Relaxed surfaces of Cu2BeSiSe4 (I-42m)

Miller indices refer to the conventional cell with roughly a = 5.4 Å, c = 11.3 Å. A slab's termination, or an adsorbate's site, needn't be the most stable one. Unless it was free, the lattice is the bulk crystal's, which may come from another functional.

A (101) slab (6 Be, 12 Cu, 24 Se and 6 Si atoms), relaxed in r2SCAN with the first 18 atoms held:
48
Lattice="6.733 0 0 -2.5426 9.762 0 0 0 28.5322" pbc="T T F"
Be 4.638 0.899 11.867
Be 0 5.78 11.867
Se 3.537 2.8 12.483
Se -1.101 7.681 12.483
Cu 1.271 2.344 13.067
Cu 3.366 7.225 13.067
Se 0.066 4.324 13.622
Se 2.161 9.205 13.622
Si 4.638 3.79 14.266
Si 0 8.671 14.266
Se 1.442 0.844 14.911
Se 3.537 5.725 14.911
Cu 5.909 0.354 15.465
Cu 1.271 5.235 15.465
Se 4.678 2.31 16.049
Se 0.041 7.191 16.049
Be 2.543 1.799 16.665
Be 4.638 6.68 16.665
Se 0.948 7.104 7.521
Se 5.766 2.103 7.659
Se 2.18 3.501 8.599
Se 4.04 8.291 8.625
Cu 3.723 1.786 8.795
Cu -0.865 6.837 8.918
Be 5.833 0.52 9.132
Si 0.121 3.09 9.389
Si 1.951 7.621 9.379
Se -1.129 4.888 10.181
Se 1.008 9.686 10.19
Cu 3.302 4.231 10.544
Cu -1.385 9.045 10.507
Se 0.025 1.414 11.129
Se 2.121 6.237 11.252
Se 1.427 3.653 17.28
Se 3.528 8.572 17.385
Cu 5.902 3.084 17.962
Cu 1.199 7.946 18.061
Se 2.675 0.343 18.351
Se 4.67 5.259 18.37
Si 0.506 0.033 19.122
Si 2.521 4.457 19.177
Be 3.539 7.25 19.342
Cu -0.725 6.781 19.605
Cu 3.896 1.74 19.751
Se 6.184 1.821 19.935
Se 1.567 6.444 19.925
Se -2.012 8.308 20.836
Se 2.818 3.357 21.017

A (102) slab (6 Be, 12 Cu, 24 Se and 6 Si atoms), relaxed in r2SCAN with the first 16 atoms held:
48
Lattice="5.3117 0 0 0 15.4194 0 0 0 23.8854" pbc="T T F"
Se 1.312 0.057 10.92
Se 1.344 7.745 10.943
Cu 2.656 2.025 10.98
Se 1.344 4.015 11.017
Be 2.656 5.88 10.98
Cu 2.656 9.735 10.98
Se 1.312 11.703 11.04
Si 2.656 13.59 10.98
Se 3.968 5.937 12.845
Cu 0 0.195 12.905
Si 0 4.05 12.905
Cu 0 7.905 12.905
Se 4 9.895 12.942
Be 0 11.76 12.905
Se 4 13.625 12.868
Se 3.968 2.163 12.965
Se 1.493 3.812 6.67
Se 1.462 11.426 6.748
Se 1.193 7.818 7.131
Se 1.117 0.1 7.213
Cu 2.281 5.784 7.63
Be 2.282 9.717 7.662
Cu 2.135 13.43 7.673
Si 2.061 2.052 7.92
Cu 0.379 3.763 8.805
Cu 0.335 11.555 8.81
Se 4.049 1.941 9.038
Si 5.29 7.731 9.049
Se 4.043 9.681 9.036
Se 4.059 5.753 9.132
Se 4.009 13.489 9.125
Be 5.23 15.342 9.084
Se 1.393 0.279 14.847
Be 2.575 2.298 14.801
Se 1.353 4.151 14.761
Se 1.387 7.959 14.85
Si 2.634 9.909 14.836
Se 1.404 11.887 14.753
Cu 2.991 6.085 15.076
Cu 3.035 13.876 15.08
Si 4.717 0.168 15.965
Cu 4.791 4.21 16.212
Be 4.938 7.923 16.223
Cu 4.936 11.856 16.256
Se 3.773 2.12 16.673
Se 3.849 9.822 16.754
Se 4.118 6.214 17.138
Se 4.149 13.828 17.216

A (101) slab (3 Be, 6 Cu, 12 Se and 3 Si atoms), relaxed in r2SCAN with the first 10 atoms held:
24
Lattice="5.3117 0 0 -2.6558 6.187 0 0 0 27.9773" pbc="T T F"
Se 3.968 0.992 11.312
Cu 2.656 5.29 11.867
Se 1.344 3.388 12.451
Be 2.656 1.627 13.067
Se -1.312 6.053 13.682
Cu 0 4.15 14.266
Se 3.968 2.262 14.821
Si 0 0.487 15.465
Se 1.312 4.899 16.11
Cu 2.656 3.01 16.665
Se 1.357 5.393 7.216
Cu -0.076 0.925 7.907
Be 2.303 4.198 8.652
Se 1.441 2.165 9.003
Cu 3.082 0.094 9.23
Se -1.255 4.609 10.004
Si -0.015 2.759 10.695
Se 1.308 1.107 17.26
Be 0 5.586 17.845
Se -1.182 3.709 18.44
Cu 0.046 1.752 19.238
Si 2.258 4.05 19.668
Se 1.208 6.047 19.712
Se 1.637 2.418 20.921

A (001) slab (3 Be, 6 Cu, 12 Se and 3 Si atoms), relaxed in r2SCAN:
24
Lattice="5.3117 0 0 0 5.3117 0 0 0 30.9041" pbc="T T F"
Cu 0 2.656 8.08
Se 3.786 1.136 8.493
Se 1.525 4.176 8.493
Be 0 0 9.836
Si 2.656 2.656 9.858
Se 1.29 1.33 11.193
Se 4.021 3.982 11.193
Cu 2.656 0 12.629
Cu 0 2.656 12.686
Se 3.961 1.337 14.126
Se 1.351 3.975 14.126
Si 0 0 15.452
Be 2.656 2.656 15.452
Se 1.351 1.337 16.779
Se 3.961 3.975 16.779
Cu 0 2.656 18.219
Cu 2.656 0 18.275
Se 4.021 1.33 19.711
Se 1.29 3.982 19.711
Si 2.656 2.656 21.046
Be 0 0 21.068
Se 1.525 1.136 22.411
Se 3.786 4.176 22.411
Cu 0 2.656 22.824

A (103) slab (4 Be, 8 Cu, 16 Se and 4 Si atoms), relaxed in r2SCAN with the first 12 atoms held:
32
Lattice="5.3117 0 0 -2.6558 9.7318 0 0 0 25.8916" pbc="T T F"
Se 1.312 6.105 10.748
Cu 2.656 8.022 11.197
Se 4 0.233 11.627
Be 0 2.069 11.959
Se 4 3.904 12.292
Cu 0 5.847 12.722
Se -1.344 7.764 13.17
Si 0 9.626 13.484
Se 1.312 1.756 13.798
Cu 2.656 3.673 14.247
Se 1.344 5.616 14.677
Be 2.656 7.452 15.009
Se 1.159 6.939 7.174
Se 4.151 0.933 7.334
Si 2.076 8.683 8.152
Se 3.843 4.663 8.482
Cu -0.308 2.632 8.649
Be -0.072 6.359 8.911
Se -1.279 8.374 9.283
Cu 3.022 0.462 9.404
Se 1.433 2.324 10.138
Si 2.683 4.273 10.403
Se 1.454 9.362 15.275
Cu 0.386 1.5 16.042
Se 3.982 3.338 16.194
Si -0.082 5.273 16.496
Se -1.239 7.287 16.792
Cu -0.233 9.539 16.824
Be 2.192 3.074 17.556
Cu 2.514 6.281 18.015
Se 1.375 1.258 18.191
Se 0.977 4.747 18.478
